Relaxed structures from a DFT study of these cases:
- Si on In's site with added H near the interface of amorphous Al2O3 on amorphous In3GaZn2O8
- Si on In's site near the interface of amorphous Al2O3 on amorphous In3GaZn2O8

They can include metastable forms and reference structures, such as a clean host or a free molecule. Learned potentials proposed many of the starting structures, and made any amorphous part.

A periodic cell (Al52Ga10HIn29O158SiZn20, charge +2), relaxed in r2SCAN:
271
Lattice="11 0 0 0 11 0 0 0 26.1985" pbc="T T T"
O 7.529 9.488 0.228
O 0.328 10.074 0.202
In 8.254 3.531 0.376
In 2.544 3.744 0.632
O 5.551 7.157 0.641
Zn 6.943 0.249 0.827
Zn 3.598 0.349 0.769
O 9.214 5.188 1.032
In 9.389 9.134 1.036
Ga 5.713 5.257 1.052
In 3.471 7.456 1.104
O 5.958 3.196 1.16
O 1.318 7.741 1.17
O 3.834 5.215 1.434
In 0.069 6.051 1.38
Zn 0.033 2.457 1.609
O 9.169 2.253 1.72
O 3.246 9.686 1.735
O 3.26 2.045 1.932
Zn 1.311 9.723 1.955
O 1.026 3.992 2.285
O 5.812 0.138 2.433
O 9.381 7.527 2.373
O 8.787 10.555 2.529
O 0.829 0.814 2.561
Zn 8.425 5.753 2.712
In 5.291 2.151 2.801
O 6.495 5.602 2.774
O 3.909 7.262 3.186
Ga 10.266 0.141 3.443
Zn 4.012 5.161 3.429
Ga 2.289 1.565 3.488
Zn 8.799 2.741 3.522
O 0.484 6.519 3.607
O 0.159 9.467 3.605
In 4.212 9.476 3.572
O 7.099 1.991 3.984
O 9.367 4.506 4.036
Ga 10.118 7.761 4.07
In 7.195 10.721 4.116
Zn 2.233 7.12 4.233
O 3.497 0.388 4.291
O 4.625 3.518 4.257
In 0.56 4.447 4.317
O 6.065 8.961 4.269
In 6.29 6.889 4.495
O 9.998 1.514 4.607
O 2.551 5.289 4.844
O 1.689 2.573 4.931
O 8.433 7.108 4.946
O 2.776 8.747 5.173
Zn 1.03 9.542 5.366
O 8.753 10.172 5.529
In 6.234 2.889 5.676
O 6.756 5.007 5.778
O 10.712 8.118 5.881
Zn 4.272 0.49 6.04
O 6.307 0.53 6.037
In 8.863 4.994 6.061
O 4.933 6.885 6.104
In 3.061 3.858 6.185
O 0.005 4.839 6.338
In 9.088 1.026 6.429
Zn 1.028 1.646 6.575
O 4.431 2.347 6.666
In 8.716 8.384 6.715
O 8.046 2.944 6.798
O 0.992 10.695 6.877
Zn 0.239 6.584 7.038
In 3.697 8.191 7.009
Zn 5.702 5.6 7.295
O 10.447 2.019 7.612
O 4.256 10.199 7.552
O 9.211 6.461 7.666
O 2.031 2.845 7.811
O 1.594 7.79 7.867
O 7.047 8.738 7.866
In 6.381 10.75 8.008
O 4.095 4.705 8.078
Ga 0.769 9.501 8.219
O 8.352 0.43 8.406
In 3.979 2.574 8.723
In 8.019 2.515 8.872
O 10.057 9.188 8.909
O 6.01 1.82 9.002
In 0.302 3.139 9.12
O 6.451 5.808 9.111
O 4.158 7.785 9.11
Zn 8.488 5.625 9.257
O 9.311 3.935 9.684
In 6.427 7.89 9.659
In 3.842 9.963 9.674
Zn 1.994 7.567 9.808
O 1.72 9.68 9.834
O 3.371 0.975 9.918
In 4.493 5.486 10.022
O 5.928 9.945 10.125
In 9.378 0.013 10.189
O 10.879 1.395 10.383
O 1.727 3.953 10.434
Ga 9.98 8.046 10.405
Zn 1.583 0.6 10.575
O 0.325 6.855 10.628
O 8.357 7.153 10.582
O 4.511 3.461 10.715
O 7.992 1.576 10.94
Zn 5.913 1.954 10.964
O 2.938 6.603 11.277
Ga 2.912 3.024 11.635
O 5.416 6.931 11.557
O 9.855 9.492 11.611
In 1.167 5.38 11.95
O 3.755 9.136 11.877
Zn 5.726 10.358 12.095
In 9.136 2.729 12.194
Si 4.011 7.486 12.191
O 2.171 1.452 12.262
H 6.384 8.03 12.319
Zn 8.301 6.274 12.361
O 5.388 1.121 12.588
O 10.733 3.9 12.582
O 7.904 4.488 12.678
O 6.671 8.873 12.716
O 2.83 4.328 12.896
O 10.146 1.213 13.389
Ga 10.015 8.983 13.381
Ga 0.96 1.446 13.626
In 2.569 9.455 13.622
O 8.83 7.542 13.667
O 3.704 7.466 13.768
O 0.733 8.388 13.769
O 0.697 5.724 14.014
O 5.619 3.552 14.229
Ga 6.019 1.639 14.253
O 7.826 2.323 14.322
Al 7.312 4.081 14.292
Al 10.991 4.168 14.312
Zn 3.89 4.33 14.42
O 1.538 10.961 14.536
In 7.268 8.732 14.698
O 1.047 2.856 14.784
O 6.489 10.695 14.768
O 9.448 9.875 14.914
Al 0.727 7.109 15.016
In 9.248 1.042 15.319
O 9.579 4.361 15.347
O 7.311 5.554 15.364
O 3.189 9.307 15.616
Al 3.782 7.597 15.827
O 4.157 5.764 15.853
O 5.727 7.693 15.902
Al 8.987 5.942 16.013
O 10.248 7.239 15.991
O 5.359 1.557 16.057
O 2.053 6.87 16.089
O 3.108 3.533 16.275
Al 1.989 10.494 16.267
Al 5.839 5.855 16.418
Al 6.262 0.099 16.479
Al 9.831 8.949 16.453
Al 1.33 2.633 16.584
O 10.497 2.042 16.748
Al 2.462 5.195 16.68
O 8.124 8.479 16.69
O 2.189 1.125 16.848
O 7.977 0.363 16.896
O 0.413 9.713 16.889
Al 4.618 2.873 16.989
O 0.752 4.36 16.979
Al 9.833 3.644 17.27
O 5.784 4.197 17.251
O 5.552 9.807 17.415
Al 6.579 8.256 17.534
O 8.916 5.219 17.632
O 8.098 2.902 17.771
O 3.916 7.734 17.837
O 6.644 6.434 17.974
Al 7.309 4.449 18.145
O 2.679 10.231 18.148
Al 7.989 1.283 18.404
O 2.609 5.327 18.427
Al 4.155 9.374 18.38
O 4.238 2.074 18.487
Al 0.911 9.644 18.642
Al 2.602 1.135 18.705
O 1.495 2.604 18.7
Al 2.762 6.974 18.955
O 6.497 0.643 19.132
O 10.273 3.534 19.107
Al 1.148 4.404 19.056
O 1.382 8.027 19.138
O 10.187 9.133 19.183
O 6.852 8.559 19.28
O 9.387 0.922 19.403
O 0.096 5.799 19.416
O 0.879 0.245 19.484
Al 10.94 1.886 19.464
Al 7.245 6.825 19.724
O 7.518 4.769 19.885
Al 9.479 5.073 19.889
Al 10.7 7.473 19.882
Al 5.102 1.581 19.981
O 8.964 6.848 20.014
O 4.555 9.375 20.153
Al 9.497 10.359 20.243
Al 6.401 10.013 20.314
O 3.377 0.891 20.395
O 3.461 6.807 20.553
O 1.864 4.327 20.866
O 5.956 6.425 20.894
O 5.931 2.867 20.973
O 7.999 10.24 21.072
O 0.489 1.927 21.205
Al 6.144 4.666 21.334
Al 4.847 7.789 21.329
Al 0.991 0.218 21.421
O 5.597 0.397 21.375
O 2.099 9.842 21.523
Al 3.813 10.503 21.49
O 9.85 4.664 21.587
Al 2.951 5.516 21.634
O 0.163 7.475 21.598
O 10.46 10.403 21.689
O 6.179 8.831 21.984
Al 1.38 3.12 22.064
O 4.368 4.601 22.209
Al 6.512 1.715 22.314
Al 1.706 8.18 22.382
Al 0.104 5.787 22.492
O 3.626 8.291 22.593
O 8.177 2.305 22.684
Al 7.571 9.609 22.669
O 7.189 4.868 22.836
O 1.88 6.319 22.783
Al 8.833 4.115 22.947
O 2.762 2.432 22.993
O 0.628 4.058 23.307
O 3.989 10.938 23.291
O 1.013 0.44 23.402
Al 10.472 10.029 23.402
Al 4.135 3.423 23.516
O 8.994 8.925 23.468
O 7.028 0.106 23.58
O 5.581 2.41 23.693
O 9.809 5.905 23.737
Al 2.645 0.875 23.868
O 0.75 8.827 23.855
O 4.992 6.44 24.094
Al 6.542 5.763 24.241
Al 4.116 7.901 24.224
Al 8.527 1.509 24.257
Al 9.232 7.392 24.404
Al 5.406 10.8 24.363
O 9.833 0.339 24.55
O 9.334 3.379 24.594
O 7.538 7.124 24.846
O 5.346 9.097 24.833
Al 0.064 3.855 24.941
O 3.985 3.395 25.301
Al 0.519 0.617 25.355
O 2.786 8.027 25.356
O 2.334 0.614 25.545
Al 5.666 2.588 25.596
O 6.568 4.607 25.587
Al 0.999 8.411 25.618
O 7.448 1.795 25.659
O 5.172 0.769 25.839
O 10.252 7.756 25.796
Al 6.514 8.205 25.831
O 0.455 2.343 25.858
O 0.993 4.96 25.961

A periodic cell (Al52Ga10HIn29O158SiZn20, charge +2), relaxed in r2SCAN:
271
Lattice="11 0 0 0 11 0 0 0 26.1985" pbc="T T T"
O 0.325 10.068 0.222
O 7.535 9.479 0.256
In 8.247 3.524 0.391
In 2.556 3.775 0.638
O 5.551 7.157 0.622
Zn 6.916 0.235 0.821
Zn 3.58 0.36 0.777
O 9.213 5.194 1.03
Ga 5.732 5.273 1.056
In 3.481 7.471 1.117
In 9.392 9.122 1.084
O 5.972 3.209 1.159
O 1.327 7.738 1.178
O 3.853 5.235 1.431
In 0.079 6.047 1.416
Zn 0.056 2.479 1.613
O 9.194 2.259 1.718
O 3.267 9.695 1.75
O 3.286 2.066 1.914
Zn 1.332 9.719 1.964
O 1.036 4.027 2.291
O 9.426 7.517 2.429
O 5.832 0.136 2.453
O 0.859 0.833 2.547
O 8.834 10.546 2.573
Zn 8.435 5.762 2.716
In 5.32 2.152 2.799
O 6.505 5.644 2.789
O 3.953 7.289 3.187
Zn 4.113 5.213 3.426
Ga 10.318 0.16 3.459
Ga 2.32 1.587 3.466
Zn 8.87 2.786 3.522
O 0.555 6.554 3.646
O 0.213 9.486 3.632
In 4.286 9.507 3.573
O 7.162 2.029 3.932
O 9.423 4.554 4.044
Ga 10.179 7.775 4.132
In 7.26 10.742 4.133
O 4.68 3.544 4.228
O 3.506 0.409 4.29
In 0.628 4.484 4.339
Zn 2.305 7.16 4.273
O 6.14 8.969 4.254
O 10.034 1.538 4.601
In 6.382 6.925 4.584
O 1.757 2.618 4.895
O 2.644 5.336 4.851
O 8.52 7.174 5.044
O 2.929 8.755 5.218
Zn 1.165 9.545 5.347
In 6.314 2.94 5.614
O 8.769 10.225 5.634
O 6.818 5.046 5.748
O 6.284 0.576 5.925
O 10.831 8.159 5.926
Zn 4.257 0.588 6.046
In 8.934 5.073 6.072
In 3.139 3.909 6.176
O 5.17 6.997 6.319
O 0.078 4.882 6.355
In 9.154 1.119 6.463
Zn 1.187 1.606 6.514
O 4.535 2.448 6.668
O 8.113 3.009 6.798
In 8.852 8.464 6.845
O 1.253 10.681 6.856
Zn 0.385 6.619 7.077
In 3.835 8.298 7.102
Zn 5.81 5.524 7.375
O 10.641 1.918 7.565
O 4.321 10.358 7.625
O 2.116 2.88 7.735
O 9.332 6.507 7.692
O 1.768 7.799 7.921
In 6.433 10.85 7.883
O 7.16 8.871 8.043
O 4.142 4.785 8.18
Ga 0.911 9.505 8.193
O 8.327 0.617 8.38
In 3.988 2.63 8.733
O 10.154 9.22 8.808
In 7.741 2.803 8.887
O 5.915 1.691 8.968
In 0.367 3.107 9.05
O 6.759 4.941 9.055
O 4.351 8.076 9.196
Zn 8.62 5.63 9.251
O 9.427 3.894 9.69
O 1.802 9.759 9.811
In 3.946 10.168 9.812
Zn 2.286 7.654 9.915
In 6.477 8.193 9.863
O 3.265 1.134 10.03
In 9.3 0.108 10.121
In 4.794 5.279 10.15
Ga 10.102 8.078 10.327
O 10.817 1.461 10.417
O 1.854 3.795 10.372
O 8.406 7.24 10.429
Zn 1.458 0.541 10.602
O 0.514 6.955 10.614
O 5.965 10.13 10.574
O 4.638 3.304 10.774
O 7.941 1.681 10.881
Zn 5.943 1.687 10.968
O 3.272 6.509 11.258
O 5.705 6.785 11.363
O 9.858 9.554 11.501
Ga 2.993 2.775 11.58
In 9.265 2.925 11.84
In 1.382 5.331 11.784
O 3.494 9.004 11.832
Zn 7.886 6.368 12.143
Si 4.373 7.562 12.225
O 2.115 1.279 12.318
O 10.832 4.038 12.416
O 7.891 4.532 12.531
O 5.266 1.177 12.697
Zn 5.686 10.323 12.671
O 2.871 4.128 12.841
O 5.546 8.453 13.066
O 10.031 1.383 13.287
Ga 9.882 9.033 13.286
O 8.521 7.742 13.367
In 2.382 9.497 13.499
Ga 0.84 1.436 13.601
H 2.934 6.416 13.607
O 3.6 7.116 13.702
O 0.598 8.355 13.683
O 0.947 5.697 13.984
Al 10.988 4.235 14.145
Ga 5.914 1.985 14.197
O 5.667 3.83 14.236
Al 7.504 4.199 14.23
O 7.719 2.4 14.411
Zn 3.821 4.282 14.427
O 1.353 10.929 14.54
In 6.992 8.417 14.607
O 6.491 10.459 14.605
O 0.949 2.879 14.726
O 9.469 9.944 14.833
O 9.429 4.524 14.927
Al 0.679 7.1 14.949
In 9.139 1.065 15.201
O 7.249 5.702 15.304
O 3.045 9.226 15.495
O 10.134 7.241 15.801
O 5.27 1.505 15.914
O 4.023 5.732 15.923
Al 8.938 5.92 15.933
Al 3.65 7.575 15.994
O 5.564 7.627 15.985
O 1.921 6.866 16.145
Al 1.869 10.445 16.231
Al 6.197 0.007 16.256
O 3.03 3.481 16.261
Al 9.731 8.958 16.305
Al 5.755 5.791 16.392
Al 1.22 2.604 16.507
O 8.038 8.454 16.592
O 10.386 2.048 16.672
Al 2.348 5.153 16.686
O 7.856 0.361 16.796
O 2.058 1.088 16.827
Al 4.559 2.804 16.947
O 0.313 9.645 16.89
O 0.644 4.309 16.978
O 5.748 4.127 17.201
O 5.486 9.804 17.346
Al 9.77 3.539 17.419
O 8.869 5.109 17.489
Al 6.535 8.235 17.508
O 8.041 2.841 17.852
O 3.818 7.744 17.877
O 6.612 6.371 17.959
Al 7.259 4.411 18.126
O 2.612 10.193 18.101
Al 7.911 1.182 18.36
O 4.202 1.986 18.438
O 2.526 5.297 18.434
Al 4.118 9.393 18.384
Al 0.827 9.593 18.637
Al 2.531 1.091 18.68
O 1.427 2.563 18.73
Al 2.69 6.941 18.986
Al 1.102 4.359 19.104
O 6.458 0.563 19.167
O 10.211 3.48 19.189
O 1.317 7.988 19.161
O 6.802 8.526 19.249
O 10.139 9.087 19.242
O 9.342 0.853 19.358
O 0.024 5.745 19.439
O 0.837 0.195 19.499
Al 10.895 1.825 19.511
Al 7.196 6.787 19.701
O 7.498 4.736 19.87
Al 10.649 7.433 19.91
Al 5.062 1.525 19.966
Al 9.425 5.033 19.979
O 8.91 6.806 20.028
O 4.519 9.349 20.151
Al 6.367 9.978 20.321
Al 9.457 10.326 20.265
O 3.34 0.844 20.371
O 3.418 6.77 20.567
O 1.829 4.296 20.89
O 5.912 6.382 20.873
O 5.893 2.829 20.957
O 7.959 10.208 21.087
O 0.453 1.887 21.236
Al 6.103 4.629 21.334
Al 4.815 7.751 21.334
Al 0.957 0.176 21.442
O 5.547 0.362 21.395
O 2.065 9.807 21.536
Al 3.779 10.47 21.5
O 0.134 7.425 21.622
O 9.817 4.633 21.651
Al 2.921 5.485 21.66
O 10.416 10.388 21.714
O 6.158 8.786 21.972
Al 1.352 3.083 22.088
O 4.341 4.564 22.212
Al 6.479 1.679 22.306
Al 1.678 8.15 22.402
Al 0.089 5.758 22.547
O 3.604 8.28 22.594
O 8.143 2.272 22.69
Al 7.54 9.57 22.683
O 7.159 4.843 22.83
O 1.868 6.298 22.813
O 2.743 2.396 22.997
Al 8.78 4.055 22.971
O 0.627 4.038 23.33
O 3.955 10.908 23.306
O 0.986 0.407 23.417
Al 10.446 10.011 23.428
Al 4.114 3.388 23.52
O 8.971 8.905 23.486
O 7.007 0.081 23.585
O 5.56 2.377 23.692
O 9.823 5.891 23.803
Al 2.615 0.846 23.882
O 0.723 8.8 23.87
O 4.982 6.44 24.057
Al 6.527 5.76 24.235
Al 4.111 7.901 24.226
Al 8.496 1.474 24.269
Al 9.229 7.382 24.438
Al 5.382 10.8 24.368
O 9.81 0.321 24.573
O 9.311 3.355 24.6
O 7.526 7.116 24.845
O 5.353 9.093 24.827
Al 0.038 3.862 24.959
O 3.981 3.391 25.301
Al 0.494 0.613 25.382
O 2.787 8.037 25.362
O 2.311 0.611 25.559
Al 5.66 2.591 25.601
O 6.563 4.603 25.576
Al 0.992 8.405 25.637
O 7.43 1.783 25.669
O 5.157 0.766 25.847
O 10.238 7.762 25.831
Al 6.521 8.209 25.833
O 0.433 2.343 25.86
O 0.986 4.963 25.97

A periodic cell (Al52Ga10HIn29O158SiZn20), relaxed in r2SCAN:
271
Lattice="11 0 0 0 11 0 0 0 26.1985" pbc="T T T"
O 0.324 10.07 0.208
O 7.531 9.474 0.25
In 8.235 3.516 0.396
In 2.551 3.763 0.649
O 5.541 7.163 0.621
Zn 6.918 0.234 0.82
Zn 3.576 0.357 0.774
O 9.209 5.187 1.016
Ga 5.729 5.275 1.053
In 3.467 7.469 1.107
In 9.388 9.113 1.091
O 5.965 3.194 1.157
O 1.313 7.735 1.156
O 3.852 5.23 1.424
In 0.079 6.034 1.42
Zn 0.051 2.426 1.624
O 9.182 2.248 1.713
O 3.271 9.691 1.744
O 3.29 2.051 1.916
Zn 1.335 9.722 1.954
O 1.034 3.99 2.273
O 5.851 0.119 2.446
O 9.448 7.494 2.417
O 0.872 0.802 2.568
O 8.855 10.53 2.579
Zn 8.449 5.736 2.726
In 5.327 2.129 2.811
O 6.514 5.647 2.772
O 3.947 7.289 3.164
Zn 4.159 5.219 3.426
Ga 10.329 0.106 3.512
Ga 2.343 1.557 3.481
Zn 8.881 2.755 3.534
O 0.585 6.527 3.616
O 0.246 9.451 3.625
In 4.302 9.489 3.57
O 7.171 1.99 3.935
O 9.45 4.53 4.025
Ga 10.206 7.745 4.127
O 4.725 3.548 4.22
O 6.166 8.947 4.227
In 7.28 10.723 4.168
O 3.583 0.417 4.286
In 0.665 4.457 4.323
Zn 2.326 7.149 4.29
O 10.062 1.531 4.596
In 6.432 6.915 4.604
O 2.681 5.32 4.83
O 1.794 2.603 4.897
O 8.556 7.159 5.027
O 2.964 8.75 5.215
Zn 1.193 9.516 5.362
In 6.358 2.909 5.632
O 8.875 10.193 5.579
O 6.872 5.025 5.708
O 10.876 8.119 5.898
O 6.357 0.525 5.99
Zn 4.33 0.554 6.07
In 8.988 5.026 6.077
In 3.182 3.915 6.18
O 0.14 4.874 6.313
O 5.164 6.954 6.295
In 9.225 1.075 6.479
Zn 1.236 1.62 6.555
O 4.57 2.439 6.649
O 8.182 2.973 6.745
O 1.218 10.686 6.842
In 8.917 8.44 6.862
Zn 0.444 6.598 7.079
In 3.878 8.289 7.131
Zn 5.881 5.506 7.35
O 10.673 1.994 7.558
O 4.322 10.344 7.627
O 2.175 2.902 7.742
O 9.41 6.464 7.654
O 1.816 7.786 7.897
O 7.184 8.766 7.988
In 6.457 10.791 8.005
O 4.22 4.793 8.19
Ga 0.988 9.493 8.2
O 8.396 0.558 8.363
In 4.062 2.648 8.736
O 10.235 9.19 8.802
O 5.984 1.733 8.946
In 7.834 2.788 8.855
O 6.907 4.823 8.909
In 0.447 3.091 9.11
O 4.335 8.074 9.234
Zn 8.695 5.631 9.254
O 9.504 3.881 9.7
O 1.843 9.741 9.817
In 6.541 8.183 9.885
In 3.975 10.207 9.89
O 3.269 1.196 10.009
Zn 2.481 7.662 9.972
In 9.37 0.093 10.123
In 4.973 5.259 10.143
O 6.09 10.213 10.227
O 10.908 1.418 10.403
O 1.898 3.909 10.382
O 8.665 7.214 10.413
Ga 10.289 8.083 10.357
Zn 1.543 0.474 10.72
O 0.75 7.019 10.694
O 8.02 1.664 10.841
O 4.697 3.315 10.783
Zn 6.025 1.591 10.941
O 6.178 6.578 11.107
O 3.522 6.609 11.445
Ga 3.019 2.83 11.544
O 9.958 9.567 11.512
In 9.301 2.933 11.829
In 1.455 5.386 11.911
O 3.554 9.79 11.977
Zn 7.93 6.322 12.062
O 2.108 1.414 12.328
O 10.864 4.045 12.43
O 7.984 4.495 12.601
O 5.371 1.192 12.682
Si 4.484 7.135 12.72
O 5.635 8.316 12.847
O 2.878 4.137 12.854
Zn 5.236 10.284 12.869
O 10.03 1.41 13.288
H 5.141 5.91 13.251
Ga 9.863 9.024 13.286
O 8.53 7.712 13.355
Ga 0.847 1.468 13.607
In 2.359 9.429 13.563
O 0.541 8.351 13.733
O 3.394 7.51 13.908
O 0.876 5.673 14.05
Ga 5.917 2.002 14.201
Al 10.94 4.219 14.167
Zn 3.973 4.603 14.241
O 5.715 3.831 14.296
Al 7.543 4.183 14.284
O 7.722 2.379 14.477
In 6.979 8.389 14.545
O 1.268 10.939 14.54
O 6.279 10.353 14.623
O 0.898 2.883 14.771
O 9.389 9.943 14.822
O 9.416 4.486 15.047
Al 0.674 7.093 14.975
In 9.169 1.069 15.211
O 7.249 5.704 15.345
O 2.995 9.337 15.644
O 10.121 7.247 15.841
O 5.231 1.515 15.908
O 4.003 5.745 15.879
Al 3.586 7.618 15.851
O 5.543 7.643 15.95
Al 8.919 5.945 15.989
Al 6.125 0.001 16.248
O 1.886 6.876 16.203
Al 1.775 10.495 16.222
O 2.962 3.49 16.335
Al 9.687 8.964 16.297
Al 5.724 5.816 16.395
Al 1.219 2.63 16.532
O 8.004 8.444 16.588
O 10.369 2.034 16.72
Al 2.348 5.164 16.669
O 7.799 0.355 16.764
O 2.024 1.1 16.86
Al 4.506 2.823 16.927
O 0.24 9.691 16.915
O 0.595 4.314 17.044
O 5.695 4.151 17.219
Al 9.749 3.562 17.395
O 5.453 9.82 17.376
Al 6.485 8.253 17.487
O 8.842 5.138 17.555
O 8.004 2.855 17.819
O 3.807 7.744 17.854
O 6.57 6.391 17.961
Al 7.217 4.416 18.124
O 2.555 10.228 18.199
Al 7.878 1.192 18.32
O 4.182 1.989 18.433
O 2.506 5.303 18.43
Al 4.054 9.392 18.351
Al 2.511 1.107 18.691
Al 0.792 9.609 18.651
O 1.397 2.564 18.772
Al 2.662 6.956 18.942
Al 1.067 4.371 19.064
O 6.438 0.587 19.165
O 10.161 3.485 19.188
O 1.28 7.994 19.155
O 6.779 8.543 19.239
O 10.104 9.091 19.264
O 9.29 0.871 19.351
O 10.996 5.752 19.448
O 0.754 0.199 19.541
Al 10.85 1.841 19.514
Al 7.164 6.809 19.686
O 7.45 4.737 19.873
Al 10.617 7.439 19.907
Al 5.037 1.543 19.957
Al 9.39 5.037 19.952
O 8.875 6.809 20.03
O 4.49 9.367 20.139
Al 6.34 9.999 20.288
Al 9.435 10.351 20.261
O 3.305 0.884 20.395
O 3.382 6.791 20.543
O 1.8 4.311 20.885
O 5.882 6.402 20.867
O 5.862 2.843 20.959
O 7.929 10.215 21.074
O 0.405 1.903 21.256
Al 6.085 4.647 21.317
Al 4.778 7.777 21.296
Al 0.916 0.191 21.446
O 5.522 0.375 21.386
O 2.037 9.825 21.546
Al 3.751 10.492 21.483
O 9.785 4.644 21.637
Al 2.895 5.501 21.633
O 0.101 7.438 21.622
O 10.373 10.408 21.733
O 6.122 8.795 21.97
Al 1.33 3.098 22.077
O 4.315 4.584 22.204
Al 6.454 1.691 22.296
Al 1.654 8.156 22.389
Al 0.062 5.762 22.526
O 3.579 8.273 22.585
O 8.12 2.282 22.684
Al 7.51 9.576 22.662
O 7.133 4.852 22.826
O 1.84 6.305 22.798
O 2.72 2.413 22.999
Al 8.761 4.069 22.965
O 0.599 4.046 23.326
O 3.936 10.913 23.299
O 0.969 0.417 23.432
Al 10.41 10.004 23.431
Al 4.095 3.406 23.514
O 8.934 8.904 23.478
O 6.987 0.086 23.574
O 5.54 2.389 23.686
O 9.793 5.895 23.788
Al 2.603 0.86 23.877
O 0.698 8.803 23.863
O 4.953 6.429 24.087
Al 6.503 5.758 24.236
Al 4.094 7.901 24.213
Al 8.48 1.48 24.258
Al 9.203 7.384 24.429
Al 5.365 10.799 24.356
O 9.786 0.319 24.571
O 9.293 3.357 24.593
O 7.504 7.112 24.842
O 5.339 9.092 24.818
Al 0.024 3.856 24.959
O 3.967 3.393 25.299
O 2.772 8.048 25.35
Al 0.485 0.611 25.363
O 2.306 0.628 25.557
Al 5.645 2.588 25.598
O 6.552 4.6 25.576
Al 0.975 8.409 25.627
O 7.417 1.781 25.66
O 5.146 0.763 25.835
O 10.217 7.773 25.814
Al 6.506 8.212 25.829
O 0.407 2.334 25.857
O 0.98 4.955 25.966
